Relaxed structures from a DFT study of an adlayer of atomic Zn on Co(0001)

They can include metastable forms and reference structures, such as a clean host or a free molecule. Learned potentials proposed many of the starting structures, and made any amorphous part.

A slab (Co64Zn, net moment 103.7 μB), relaxed in rev-vdW-DF2 with the first 32 atoms held:
65
Lattice="9.913 0 0 -4.9565 8.5849 0 0 0 20" pbc="T T F"
Co 0 1.431 6
Co 2.478 1.431 6
Co 4.957 1.431 6
Co 7.435 1.431 6
Co -1.239 3.577 6
Co 1.239 3.577 6
Co 3.717 3.577 6
Co 6.196 3.577 6
Co -2.478 5.723 6
Co 0 5.723 6
Co 2.478 5.723 6
Co 4.957 5.723 6
Co -3.717 7.87 6
Co -1.239 7.87 6
Co 1.239 7.87 6
Co 3.717 7.87 6
Co 1.239 0.715 8.001
Co 3.717 0.715 8.001
Co 6.196 0.715 8.001
Co 8.674 0.715 8.001
Co 0 2.862 8.001
Co 2.478 2.862 8.001
Co 4.957 2.862 8.001
Co 7.435 2.862 8.001
Co -1.239 5.008 8.001
Co 1.239 5.008 8.001
Co 3.717 5.008 8.001
Co 6.196 5.008 8.001
Co -2.478 7.154 8.001
Co 0 7.154 8.001
Co 2.478 7.154 8.001
Co 4.957 7.154 8.001
Co 0.008 1.426 10.04
Co 2.485 1.428 10.043
Co 4.964 1.427 10.041
Co 7.444 1.428 10.043
Co -1.232 3.571 10.043
Co 1.248 3.571 10.043
Co 3.724 3.572 10.037
Co 6.206 3.571 10.037
Co -2.471 5.718 10.041
Co 0.008 5.719 10.043
Co 2.486 5.718 10.041
Co 4.964 5.72 10.037
Co -3.712 7.865 10.043
Co -1.233 7.866 10.042
Co 1.247 7.865 10.043
Co 3.727 7.864 10.043
Co 1.243 0.713 11.98
Co 3.72 0.712 11.984
Co 6.201 0.712 11.982
Co 8.679 0.713 11.979
Co 4.96 2.837 11.984
Co 0.005 2.859 11.979
Co 2.489 2.863 11.992
Co 7.433 2.863 11.991
Co -1.234 5.005 11.983
Co 1.242 5.006 11.983
Co 3.701 5.017 11.985
Co 6.219 5.016 11.984
Co 4.961 7.144 11.992
Co -2.474 7.153 11.984
Co 0.004 7.152 11.984
Co 2.481 7.153 11.983
Zn 4.958 4.292 13.978

A slab (Co64Zn, net moment 103.6 μB), relaxed in rev-vdW-DF2 with the first 32 atoms held:
65
Lattice="9.913 0 0 -4.9565 8.5849 0 0 0 20" pbc="T T F"
Co 0 1.431 6
Co 2.478 1.431 6
Co 4.957 1.431 6
Co 7.435 1.431 6
Co -1.239 3.577 6
Co 1.239 3.577 6
Co 3.717 3.577 6
Co 6.196 3.577 6
Co -2.478 5.723 6
Co 0 5.723 6
Co 2.478 5.723 6
Co 4.957 5.723 6
Co -3.717 7.87 6
Co -1.239 7.87 6
Co 1.239 7.87 6
Co 3.717 7.87 6
Co 1.239 0.715 8.001
Co 3.717 0.715 8.001
Co 6.196 0.715 8.001
Co 8.674 0.715 8.001
Co 0 2.862 8.001
Co 2.478 2.862 8.001
Co 4.957 2.862 8.001
Co 7.435 2.862 8.001
Co -1.239 5.008 8.001
Co 1.239 5.008 8.001
Co 3.717 5.008 8.001
Co 6.196 5.008 8.001
Co -2.478 7.154 8.001
Co 0 7.154 8.001
Co 2.478 7.154 8.001
Co 4.957 7.154 8.001
Co 0.01 1.426 10.037
Co 2.487 1.427 10.038
Co 4.963 1.427 10.037
Co 7.443 1.425 10.04
Co -1.23 3.572 10.037
Co 1.244 3.571 10.046
Co 3.727 3.571 10.047
Co 6.202 3.572 10.038
Co -2.47 5.718 10.039
Co 0.008 5.718 10.037
Co 2.485 5.721 10.046
Co 4.963 5.717 10.038
Co -3.709 7.864 10.038
Co -1.231 7.864 10.039
Co 1.247 7.863 10.037
Co 3.726 7.863 10.037
Co 1.244 0.712 11.977
Co 3.721 0.713 11.977
Co 6.182 0.703 11.982
Co 8.695 0.703 11.981
Co -0.002 2.855 11.993
Co 2.482 2.858 11.982
Co 4.966 2.856 11.994
Co 7.439 2.878 11.981
Co -1.235 5.005 11.978
Co 1.242 5.005 11.982
Co 3.722 5.005 11.982
Co 6.2 5.005 11.977
Co -2.474 7.151 11.976
Co 0.004 7.15 11.978
Co 2.482 7.158 11.993
Co 4.962 7.151 11.977
Zn 7.441 1.429 13.977

A slab (Co64Zn4, net moment 102.9 μB), relaxed in rev-vdW-DF2 with the first 32 atoms held:
68
Lattice="9.913 0 0 -4.9565 8.5849 0 0 0 20" pbc="T T F"
Co 0 1.431 6
Co 2.478 1.431 6
Co 4.957 1.431 6
Co 7.435 1.431 6
Co -1.239 3.577 6
Co 1.239 3.577 6
Co 3.717 3.577 6
Co 6.196 3.577 6
Co -2.478 5.723 6
Co 0 5.723 6
Co 2.478 5.723 6
Co 4.957 5.723 6
Co -3.717 7.87 6
Co -1.239 7.87 6
Co 1.239 7.87 6
Co 3.717 7.87 6
Co 1.239 0.715 8.001
Co 3.717 0.715 8.001
Co 6.196 0.715 8.001
Co 8.674 0.715 8.001
Co 0 2.862 8.001
Co 2.478 2.862 8.001
Co 4.957 2.862 8.001
Co 7.435 2.862 8.001
Co -1.239 5.008 8.001
Co 1.239 5.008 8.001
Co 3.717 5.008 8.001
Co 6.196 5.008 8.001
Co -2.478 7.154 8.001
Co 0 7.154 8.001
Co 2.478 7.154 8.001
Co 4.957 7.154 8.001
Co 0.011 1.425 10.03
Co 2.488 1.426 10.046
Co 4.963 1.427 10.047
Co 7.436 1.43 10.032
Co -1.238 3.576 10.033
Co 1.25 3.571 10.03
Co 3.727 3.572 10.047
Co 6.202 3.573 10.047
Co -2.471 5.719 10.047
Co 0.001 5.723 10.032
Co 2.489 5.717 10.03
Co 4.966 5.718 10.047
Co -3.708 7.864 10.046
Co -1.233 7.866 10.047
Co 1.24 7.869 10.032
Co 3.728 7.863 10.03
Co 1.25 0.709 11.994
Co 3.724 0.712 11.984
Co 6.2 0.712 11.989
Co 8.686 0.708 11.969
Co 0.012 2.855 11.969
Co 2.489 2.856 11.994
Co 4.964 2.858 11.985
Co 7.441 2.858 11.99
Co -1.233 5.005 11.99
Co 1.251 5.002 11.969
Co 3.728 5.002 11.994
Co 6.203 5.004 11.985
Co 2.49 7.147 11.969
Co 4.967 7.148 11.994
Co -2.471 7.15 11.985
Co 0.004 7.152 11.988
Zn -0.758 1.869 14.068
Zn 0.483 4.013 14.068
Zn 1.679 6.185 14.066
Zn 2.933 8.322 14.067

A slab (Co64Zn4, net moment 103.2 μB), relaxed in rev-vdW-DF2 with the first 32 atoms held:
68
Lattice="9.913 0 0 -4.9565 8.5849 0 0 0 20" pbc="T T F"
Co 0 1.431 6
Co 2.478 1.431 6
Co 4.957 1.431 6
Co 7.435 1.431 6
Co -1.239 3.577 6
Co 1.239 3.577 6
Co 3.717 3.577 6
Co 6.196 3.577 6
Co -2.478 5.723 6
Co 0 5.723 6
Co 2.478 5.723 6
Co 4.957 5.723 6
Co -3.717 7.87 6
Co -1.239 7.87 6
Co 1.239 7.87 6
Co 3.717 7.87 6
Co 1.239 0.715 8.001
Co 3.717 0.715 8.001
Co 6.196 0.715 8.001
Co 8.674 0.715 8.001
Co 0 2.862 8.001
Co 2.478 2.862 8.001
Co 4.957 2.862 8.001
Co 7.435 2.862 8.001
Co -1.239 5.008 8.001
Co 1.239 5.008 8.001
Co 3.717 5.008 8.001
Co 6.196 5.008 8.001
Co -2.478 7.154 8.001
Co 0 7.154 8.001
Co 2.478 7.154 8.001
Co 4.957 7.154 8.001
Co 0.002 1.427 10.03
Co 2.493 1.432 10.032
Co 4.964 1.429 10.05
Co 7.44 1.429 10.05
Co -1.234 3.573 10.034
Co 1.254 3.579 10.031
Co 3.727 3.576 10.047
Co 6.202 3.574 10.05
Co -2.474 5.717 10.03
Co 0.015 5.726 10.032
Co 2.487 5.722 10.047
Co 4.963 5.72 10.048
Co -3.714 7.865 10.03
Co -1.225 7.871 10.032
Co 1.248 7.87 10.048
Co 3.723 7.867 10.048
Co 1.236 0.713 11.961
Co 3.718 0.711 11.992
Co 6.199 0.715 11.986
Co 8.673 0.711 11.995
Co 0.003 2.859 11.966
Co 2.487 2.861 11.989
Co 4.96 2.86 11.985
Co 7.439 2.861 11.999
Co -1.237 5.006 11.966
Co 1.246 5.007 11.989
Co 3.721 5.008 11.984
Co 6.195 5.004 11.995
Co -2.48 7.146 11.961
Co 0.006 7.154 11.989
Co 2.482 7.154 11.984
Co 4.955 7.151 11.998
Zn -3.278 8.12 14.049
Zn 0.892 1.922 14.05
Zn -0.481 4.01 14.063
Zn -1.625 6.231 14.052

A slab (Co64Zn4, net moment 102.8 μB), relaxed in rev-vdW-DF2 with the first 32 atoms held:
68
Lattice="9.913 0 0 -4.9565 8.5849 0 0 0 20" pbc="T T F"
Co 0 1.431 6
Co 2.478 1.431 6
Co 4.957 1.431 6
Co 7.435 1.431 6
Co -1.239 3.577 6
Co 1.239 3.577 6
Co 3.717 3.577 6
Co 6.196 3.577 6
Co -2.478 5.723 6
Co 0 5.723 6
Co 2.478 5.723 6
Co 4.957 5.723 6
Co -3.717 7.87 6
Co -1.239 7.87 6
Co 1.239 7.87 6
Co 3.717 7.87 6
Co 1.239 0.715 8.001
Co 3.717 0.715 8.001
Co 6.196 0.715 8.001
Co 8.674 0.715 8.001
Co 0 2.862 8.001
Co 2.478 2.862 8.001
Co 4.957 2.862 8.001
Co 7.435 2.862 8.001
Co -1.239 5.008 8.001
Co 1.239 5.008 8.001
Co 3.717 5.008 8.001
Co 6.196 5.008 8.001
Co -2.478 7.154 8.001
Co 0 7.154 8.001
Co 2.478 7.154 8.001
Co 4.957 7.154 8.001
Co 0.002 1.424 10.033
Co 2.48 1.419 10.036
Co 4.957 1.422 10.036
Co 7.434 1.427 10.036
Co -1.241 3.578 10.035
Co 1.241 3.575 10.038
Co 3.72 3.578 10.037
Co 6.199 3.58 10.031
Co -0.005 5.724 10.04
Co 2.482 5.721 10.039
Co 4.965 5.724 10.039
Co -3.715 7.866 10.047
Co 1.236 7.869 10.037
Co 3.722 7.868 10.033
Co -2.476 5.722 10.05
Co -1.236 7.867 10.052
Co 1.235 0.712 11.985
Co 3.723 0.72 11.996
Co 6.2 0.716 11.992
Co 8.662 0.695 11.983
Co 2.486 2.825 11.972
Co 4.981 2.848 11.975
Co -0.002 2.859 11.985
Co 7.404 2.861 11.976
Co -1.243 5.002 11.99
Co 1.216 5.027 11.974
Co 3.754 5.024 11.983
Co 6.196 5.002 11.993
Co -2.477 7.154 11.986
Co 0.008 7.154 11.996
Co 2.478 7.179 11.981
Co 4.951 7.156 11.99
Zn -1.215 2.223 13.988
Zn 3.794 3.478 14.012
Zn 2.451 5.82 14.013
Zn 1.141 3.496 14.06

A slab (Co64Zn4, net moment 102.8 μB), relaxed in rev-vdW-DF2 with the first 32 atoms held:
68
Lattice="9.913 0 0 -4.9565 8.5849 0 0 0 20" pbc="T T F"
Co 0 1.431 6
Co 2.478 1.431 6
Co 4.957 1.431 6
Co 7.435 1.431 6
Co -1.239 3.577 6
Co 1.239 3.577 6
Co 3.717 3.577 6
Co 6.196 3.577 6
Co -2.478 5.723 6
Co 0 5.723 6
Co 2.478 5.723 6
Co 4.957 5.723 6
Co -3.717 7.87 6
Co -1.239 7.87 6
Co 1.239 7.87 6
Co 3.717 7.87 6
Co 1.239 0.715 8.001
Co 3.717 0.715 8.001
Co 6.196 0.715 8.001
Co 8.674 0.715 8.001
Co 0 2.862 8.001
Co 2.478 2.862 8.001
Co 4.957 2.862 8.001
Co 7.435 2.862 8.001
Co -1.239 5.008 8.001
Co 1.239 5.008 8.001
Co 3.717 5.008 8.001
Co 6.196 5.008 8.001
Co -2.478 7.154 8.001
Co 0 7.154 8.001
Co 2.478 7.154 8.001
Co 4.957 7.154 8.001
Co 0.007 1.431 10.029
Co 4.961 1.426 10.049
Co 7.431 1.424 10.026
Co -1.23 3.581 10.03
Co 1.245 3.576 10.031
Co 3.721 3.57 10.034
Co 6.199 3.577 10.037
Co -2.472 5.726 10.041
Co -0.002 5.725 10.043
Co 2.48 5.724 10.042
Co 4.958 5.724 10.038
Co -3.706 7.873 10.038
Co -1.235 7.868 10.05
Co 1.233 7.874 10.047
Co 3.718 7.866 10.036
Co 2.481 1.432 10.051
Co 1.234 0.721 11.994
Co 3.717 0.715 11.986
Co 6.205 0.725 12.017
Co 8.677 0.748 11.967
Co 4.954 2.844 11.981
Co 7.465 2.835 11.959
Co 0.007 2.863 11.975
Co 2.479 2.869 11.992
Co -1.24 5 11.991
Co 1.217 4.992 11.984
Co 3.714 4.977 11.973
Co 6.215 5.014 11.999
Co 0 7.146 11.998
Co -2.477 7.155 11.991
Co 2.445 7.175 11.979
Co 4.985 7.182 11.976
Zn 6.382 3.557 13.993
Zn 2.393 5.668 14.015
Zn 3.729 8.013 14.004
Zn 5.093 5.801 14.074

A slab (Co64Zn6, net moment 102 μB), relaxed in rev-vdW-DF2 with the first 32 atoms held:
70
Lattice="9.913 0 0 -4.9565 8.5849 0 0 0 20" pbc="T T F"
Co 0 1.431 6
Co 2.478 1.431 6
Co 4.957 1.431 6
Co 7.435 1.431 6
Co -1.239 3.577 6
Co 1.239 3.577 6
Co 3.717 3.577 6
Co 6.196 3.577 6
Co -2.478 5.723 6
Co 0 5.723 6
Co 2.478 5.723 6
Co 4.957 5.723 6
Co -3.717 7.87 6
Co -1.239 7.87 6
Co 1.239 7.87 6
Co 3.717 7.87 6
Co 1.239 0.715 8.001
Co 3.717 0.715 8.001
Co 6.196 0.715 8.001
Co 8.674 0.715 8.001
Co 0 2.862 8.001
Co 2.478 2.862 8.001
Co 4.957 2.862 8.001
Co 7.435 2.862 8.001
Co -1.239 5.008 8.001
Co 1.239 5.008 8.001
Co 3.717 5.008 8.001
Co 6.196 5.008 8.001
Co -2.478 7.154 8.001
Co 0 7.154 8.001
Co 2.478 7.154 8.001
Co 4.957 7.154 8.001
Co 0.007 1.428 10.034
Co 2.481 1.418 10.041
Co 4.956 1.428 10.034
Co 7.438 1.429 10.028
Co -1.234 3.58 10.035
Co 1.243 3.576 10.03
Co 3.719 3.576 10.028
Co 6.198 3.579 10.034
Co -0.006 5.727 10.04
Co 2.481 5.72 10.029
Co 4.969 5.726 10.041
Co 1.239 7.864 10.034
Co 3.723 7.865 10.033
Co -2.476 5.722 10.055
Co -3.715 7.868 10.055
Co -1.237 7.868 10.055
Co 1.243 0.719 12
Co 3.719 0.718 12
Co 6.179 0.704 11.967
Co 8.698 0.7 11.968
Co 2.482 2.841 11.965
Co -0.002 2.858 11.99
Co 4.965 2.857 11.986
Co 7.436 2.88 11.968
Co -1.234 5.005 12
Co 1.222 5.019 11.966
Co 3.736 5.014 11.964
Co 6.194 5.003 12
Co 4.955 7.149 12
Co -2.477 7.153 11.989
Co 0.005 7.151 12
Co 2.481 7.16 11.989
Zn -1.146 2.203 14.056
Zn 6.105 2.199 14.056
Zn 1.155 3.515 14.052
Zn 3.821 3.52 14.051
Zn 2.493 5.832 14.051
Zn 2.472 8.481 14.058

A slab (Co64Zn6, net moment 102 μB), relaxed in rev-vdW-DF2 with the first 32 atoms held:
70
Lattice="9.913 0 0 -4.9565 8.5849 0 0 0 20" pbc="T T F"
Co 0 1.431 6
Co 2.478 1.431 6
Co 4.957 1.431 6
Co 7.435 1.431 6
Co -1.239 3.577 6
Co 1.239 3.577 6
Co 3.717 3.577 6
Co 6.196 3.577 6
Co -2.478 5.723 6
Co 0 5.723 6
Co 2.478 5.723 6
Co 4.957 5.723 6
Co -3.717 7.87 6
Co -1.239 7.87 6
Co 1.239 7.87 6
Co 3.717 7.87 6
Co 1.239 0.715 8.001
Co 3.717 0.715 8.001
Co 6.196 0.715 8.001
Co 8.674 0.715 8.001
Co 0 2.862 8.001
Co 2.478 2.862 8.001
Co 4.957 2.862 8.001
Co 7.435 2.862 8.001
Co -1.239 5.008 8.001
Co 1.239 5.008 8.001
Co 3.717 5.008 8.001
Co 6.196 5.008 8.001
Co -2.478 7.154 8.001
Co 0 7.154 8.001
Co 2.478 7.154 8.001
Co 4.957 7.154 8.001
Co 0.003 1.427 10.03
Co 2.49 1.433 10.041
Co 7.429 1.434 10.039
Co -1.239 3.571 10.034
Co 1.244 3.572 10.033
Co -2.479 5.719 10.034
Co 0.004 5.722 10.028
Co 2.486 5.72 10.033
Co 4.961 5.71 10.04
Co -3.715 7.867 10.028
Co -1.236 7.87 10.034
Co 1.244 7.872 10.034
Co 3.722 7.868 10.029
Co 4.958 1.429 10.054
Co 3.719 3.575 10.055
Co 6.198 3.575 10.055
Co 1.257 0.72 11.965
Co 3.717 0.711 11.999
Co 6.202 0.713 11.999
Co 8.656 0.726 11.966
Co 0.002 2.868 11.989
Co 2.477 2.857 12
Co 4.958 2.86 11.988
Co 7.44 2.858 12
Co -1.255 4.996 11.968
Co 1.266 4.994 11.968
Co 3.723 5.011 11.999
Co 6.199 5.011 12
Co -2.469 7.149 11.986
Co 4.961 7.132 11.964
Co 0.003 7.173 11.968
Co 2.477 7.151 11.989
Zn 0.006 1.538 14.05
Zn 0.008 4.189 14.057
Zn -1.323 6.496 14.056
Zn 1.337 6.499 14.057
Zn -3.619 7.8 14.05
Zn 3.634 7.806 14.055

A slab (Co64Zn6, net moment 102.2 μB), relaxed in rev-vdW-DF2 with the first 32 atoms held:
70
Lattice="9.913 0 0 -4.9565 8.5849 0 0 0 20" pbc="T T F"
Co 0 1.431 6
Co 2.478 1.431 6
Co 4.957 1.431 6
Co 7.435 1.431 6
Co -1.239 3.577 6
Co 1.239 3.577 6
Co 3.717 3.577 6
Co 6.196 3.577 6
Co -2.478 5.723 6
Co 0 5.723 6
Co 2.478 5.723 6
Co 4.957 5.723 6
Co -3.717 7.87 6
Co -1.239 7.87 6
Co 1.239 7.87 6
Co 3.717 7.87 6
Co 1.239 0.715 8.001
Co 3.717 0.715 8.001
Co 6.196 0.715 8.001
Co 8.674 0.715 8.001
Co 0 2.862 8.001
Co 2.478 2.862 8.001
Co 4.957 2.862 8.001
Co 7.435 2.862 8.001
Co -1.239 5.008 8.001
Co 1.239 5.008 8.001
Co 3.717 5.008 8.001
Co 6.196 5.008 8.001
Co -2.478 7.154 8.001
Co 0 7.154 8.001
Co 2.478 7.154 8.001
Co 4.957 7.154 8.001
Co -0.002 1.43 10.034
Co 2.483 1.431 10.034
Co 4.959 1.424 10.032
Co 7.434 1.425 10.032
Co -1.233 3.578 10.027
Co 1.242 3.578 10.038
Co 3.717 3.58 10.026
Co 6.198 3.578 10.027
Co -2.474 5.715 10.038
Co 4.953 5.717 10.039
Co -3.716 7.854 10.026
Co -1.238 7.863 10.041
Co 3.719 7.863 10.044
Co 0.003 5.723 10.057
Co 2.475 5.725 10.056
Co 1.241 7.865 10.06
Co 1.241 0.686 11.951
Co 3.748 0.697 11.987
Co 6.196 0.726 12.002
Co 8.646 0.701 11.986
Co 0.009 2.878 11.979
Co 2.471 2.88 11.979
Co 4.942 2.878 11.961
Co 7.449 2.878 11.96
Co -1.24 5.007 11.997
Co 1.239 5.005 12.004
Co 3.717 5.009 11.993
Co 6.193 5.018 11.987
Co -2.473 7.129 11.986
Co 4.961 7.133 11.991
Co -0.006 7.157 12.006
Co 2.488 7.159 12.008
Zn 6.197 3.216 14.034
Zn -2.385 8.537 14.042
Zn 4.859 8.556 14.044
Zn 3.812 2.277 14.058
Zn 8.583 2.292 14.058
Zn 1.243 2.394 14.1

A slab (Co64Zn8, net moment 101.6 μB), relaxed in rev-vdW-DF2 with the first 32 atoms held:
72
Lattice="9.913 0 0 -4.9565 8.5849 0 0 0 20" pbc="T T F"
Co 0 1.431 6
Co 2.478 1.431 6
Co 4.957 1.431 6
Co 7.435 1.431 6
Co -1.239 3.577 6
Co 1.239 3.577 6
Co 3.717 3.577 6
Co 6.196 3.577 6
Co -2.478 5.723 6
Co 0 5.723 6
Co 2.478 5.723 6
Co 4.957 5.723 6
Co -3.717 7.87 6
Co -1.239 7.87 6
Co 1.239 7.87 6
Co 3.717 7.87 6
Co 1.239 0.715 8.001
Co 3.717 0.715 8.001
Co 6.196 0.715 8.001
Co 8.674 0.715 8.001
Co 0 2.862 8.001
Co 2.478 2.862 8.001
Co 4.957 2.862 8.001
Co 7.435 2.862 8.001
Co -1.239 5.008 8.001
Co 1.239 5.008 8.001
Co 3.717 5.008 8.001
Co 6.196 5.008 8.001
Co -2.478 7.154 8.001
Co 0 7.154 8.001
Co 2.478 7.154 8.001
Co 4.957 7.154 8.001
Co 0.007 1.429 10.014
Co 2.483 1.421 10.044
Co 4.96 1.426 10.039
Co 7.432 1.427 10.022
Co -1.235 3.582 10.029
Co 1.246 3.578 10.038
Co 3.723 3.569 10.032
Co 6.196 3.575 10.038
Co 0.001 5.723 10.049
Co 2.478 5.727 10.035
Co 4.963 5.722 10.03
Co -3.704 7.859 10.039
Co 1.234 7.87 10.044
Co 3.723 7.866 10.032
Co -2.468 5.725 10.057
Co -1.237 7.86 10.057
Co 3.716 5.001 11.948
Co 1.217 0.685 11.976
Co 3.735 0.694 11.991
Co 6.195 0.719 11.995
Co 8.674 0.732 11.956
Co 4.953 2.842 11.998
Co 0.003 2.859 11.962
Co 2.487 2.851 11.983
Co 7.44 2.856 11.964
Co -1.234 5.002 12.01
Co 1.227 5.02 12.007
Co 6.214 5.018 11.991
Co 0.009 7.147 12.002
Co -2.48 7.157 12.036
Co 2.463 7.181 11.986
Co 4.971 7.158 11.982
Zn 2.437 1.288 14.032
Zn -1.232 2.157 14.04
Zn 6.372 3.498 14.058
Zn 1.015 3.599 14.099
Zn 5.108 5.827 14.092
Zn 2.335 5.862 14.092
Zn 3.751 8.081 14.053
Zn 3.734 3.554 14.159

A slab (Co64Zn8, net moment 101.6 μB), relaxed in rev-vdW-DF2 with the first 32 atoms held:
72
Lattice="9.913 0 0 -4.9565 8.5849 0 0 0 20" pbc="T T F"
Co 0 1.431 6
Co 2.478 1.431 6
Co 4.957 1.431 6
Co 7.435 1.431 6
Co -1.239 3.577 6
Co 1.239 3.577 6
Co 3.717 3.577 6
Co 6.196 3.577 6
Co -2.478 5.723 6
Co 0 5.723 6
Co 2.478 5.723 6
Co 4.957 5.723 6
Co -3.717 7.87 6
Co -1.239 7.87 6
Co 1.239 7.87 6
Co 3.717 7.87 6
Co 1.239 0.715 8.001
Co 3.717 0.715 8.001
Co 6.196 0.715 8.001
Co 8.674 0.715 8.001
Co 0 2.862 8.001
Co 2.478 2.862 8.001
Co 4.957 2.862 8.001
Co 7.435 2.862 8.001
Co -1.239 5.008 8.001
Co 1.239 5.008 8.001
Co 3.717 5.008 8.001
Co 6.196 5.008 8.001
Co -2.478 7.154 8.001
Co 0 7.154 8.001
Co 2.478 7.154 8.001
Co 4.957 7.154 8.001
Co 2.471 1.435 10.038
Co 4.961 1.422 10.032
Co 7.444 1.43 10.045
Co -1.231 3.573 10.036
Co 1.238 3.571 10.033
Co 3.718 3.572 10.027
Co 6.2 3.575 10.037
Co -2.471 5.723 10.032
Co 0.009 5.723 10.027
Co 2.487 5.721 10.026
Co 4.967 5.728 10.036
Co -1.241 7.867 10.033
Co 1.25 7.867 10.031
Co 3.729 7.873 10.047
Co 0.001 1.426 10.069
Co -3.716 7.873 10.057
Co 1.243 0.719 12.014
Co 3.679 0.721 11.971
Co 6.212 0.714 11.989
Co 8.666 0.708 12.019
Co 4.955 2.846 11.968
Co 0.003 2.868 12.006
Co 2.46 2.882 11.986
Co 7.457 2.86 11.991
Co -1.223 5.005 11.978
Co 1.248 4.991 11.97
Co 3.746 5.003 11.968
Co 6.202 5.023 11.983
Co -2.49 7.136 12.002
Co 2.502 7.144 11.983
Co -0.004 7.164 11.959
Co 4.962 7.152 12.005
Zn 3.651 2.047 14.065
Zn 6.329 2.036 14.108
Zn -2.354 4.409 14.068
Zn 4.923 4.372 14.09
Zn -0.021 5.633 14.08
Zn 2.614 5.589 14.058
Zn -1.226 8.008 14.075
Zn 1.449 7.973 14.098

A slab (Co64Zn8, net moment 101.8 μB), relaxed in rev-vdW-DF2 with the first 32 atoms held:
72
Lattice="9.913 0 0 -4.9565 8.5849 0 0 0 20" pbc="T T F"
Co 0 1.431 6
Co 2.478 1.431 6
Co 4.957 1.431 6
Co 7.435 1.431 6
Co -1.239 3.577 6
Co 1.239 3.577 6
Co 3.717 3.577 6
Co 6.196 3.577 6
Co -2.478 5.723 6
Co 0 5.723 6
Co 2.478 5.723 6
Co 4.957 5.723 6
Co -3.717 7.87 6
Co -1.239 7.87 6
Co 1.239 7.87 6
Co 3.717 7.87 6
Co 1.239 0.715 8.001
Co 3.717 0.715 8.001
Co 6.196 0.715 8.001
Co 8.674 0.715 8.001
Co 0 2.862 8.001
Co 2.478 2.862 8.001
Co 4.957 2.862 8.001
Co 7.435 2.862 8.001
Co -1.239 5.008 8.001
Co 1.239 5.008 8.001
Co 3.717 5.008 8.001
Co 6.196 5.008 8.001
Co -2.478 7.154 8.001
Co 0 7.154 8.001
Co 2.478 7.154 8.001
Co 4.957 7.154 8.001
Co 0.006 1.427 10.042
Co 2.485 1.43 10.035
Co 4.963 1.427 10.042
Co 7.441 1.43 10.035
Co -1.235 3.572 10.035
Co 1.246 3.574 10.037
Co 3.721 3.572 10.035
Co 6.202 3.574 10.037
Co -2.472 5.72 10.042
Co 0.007 5.723 10.035
Co 2.484 5.72 10.042
Co 4.963 5.723 10.035
Co -3.713 7.864 10.035
Co -1.233 7.866 10.037
Co 1.243 7.864 10.035
Co 3.724 7.866 10.037
Co 1.246 0.712 11.978
Co 3.72 0.712 11.984
Co 6.203 0.712 11.978
Co 8.677 0.712 11.984
Co 0.004 2.861 11.984
Co 2.482 2.86 11.989
Co 4.961 2.861 11.984
Co 7.439 2.86 11.989
Co -1.232 5.004 11.978
Co 1.242 5.005 11.984
Co 3.724 5.004 11.978
Co 6.198 5.005 11.984
Co -2.474 7.154 11.984
Co 0.004 7.152 11.989
Co 2.482 7.154 11.984
Co 4.961 7.152 11.989
Zn 2.462 0.009 14.033
Zn 7.419 0.01 14.033
Zn 0.026 1.416 14.029
Zn 4.983 1.416 14.029
Zn -0.016 4.302 14.033
Zn 4.941 4.302 14.033
Zn -2.452 5.708 14.029
Zn 2.504 5.708 14.029

A slab (Co64Zn8, net moment 101.7 μB), relaxed in rev-vdW-DF2 with the first 32 atoms held:
72
Lattice="9.913 0 0 -4.9565 8.5849 0 0 0 20" pbc="T T F"
Co 0 1.431 6
Co 2.478 1.431 6
Co 4.957 1.431 6
Co 7.435 1.431 6
Co -1.239 3.577 6
Co 1.239 3.577 6
Co 3.717 3.577 6
Co 6.196 3.577 6
Co -2.478 5.723 6
Co 0 5.723 6
Co 2.478 5.723 6
Co 4.957 5.723 6
Co -3.717 7.87 6
Co -1.239 7.87 6
Co 1.239 7.87 6
Co 3.717 7.87 6
Co 1.239 0.715 8.001
Co 3.717 0.715 8.001
Co 6.196 0.715 8.001
Co 8.674 0.715 8.001
Co 0 2.862 8.001
Co 2.478 2.862 8.001
Co 4.957 2.862 8.001
Co 7.435 2.862 8.001
Co -1.239 5.008 8.001
Co 1.239 5.008 8.001
Co 3.717 5.008 8.001
Co 6.196 5.008 8.001
Co -2.478 7.154 8.001
Co 0 7.154 8.001
Co 2.478 7.154 8.001
Co 4.957 7.154 8.001
Co 0.01 1.427 10.034
Co 7.436 1.429 10.031
Co -1.235 3.568 10.036
Co 1.245 3.569 10.049
Co 3.718 3.568 10.05
Co 6.2 3.57 10.043
Co -2.484 5.722 10.04
Co 0.006 5.724 10.031
Co 2.479 5.719 10.016
Co 4.955 5.715 10.025
Co -3.703 7.874 10.034
Co -1.234 7.869 10.044
Co 1.242 7.874 10.024
Co 3.725 7.869 10.013
Co 2.483 1.432 10.071
Co 4.956 1.425 10.053
Co 2.484 7.158 11.943
Co 4.969 7.154 11.945
Co 1.238 0.708 12.013
Co 3.721 0.702 12.009
Co 6.203 0.717 11.994
Co 8.674 0.713 11.963
Co 0.032 2.843 11.993
Co 4.947 2.842 11.994
Co 2.489 2.868 12.037
Co 7.424 2.851 11.995
Co -1.242 5.006 11.959
Co 1.255 4.993 11.983
Co 3.684 5.013 11.977
Co 6.189 4.996 11.988
Co -2.466 7.168 12
Co 0.018 7.174 11.984
Zn 4.797 4.281 14.035
Zn 1.44 6.514 14.049
Zn 3.743 7.838 14.029
Zn 8.686 1.957 14.057
Zn 0.155 4.217 14.091
Zn 7.409 4.264 14.148
Zn -1.188 6.633 14.086
Zn -3.803 6.663 14.089
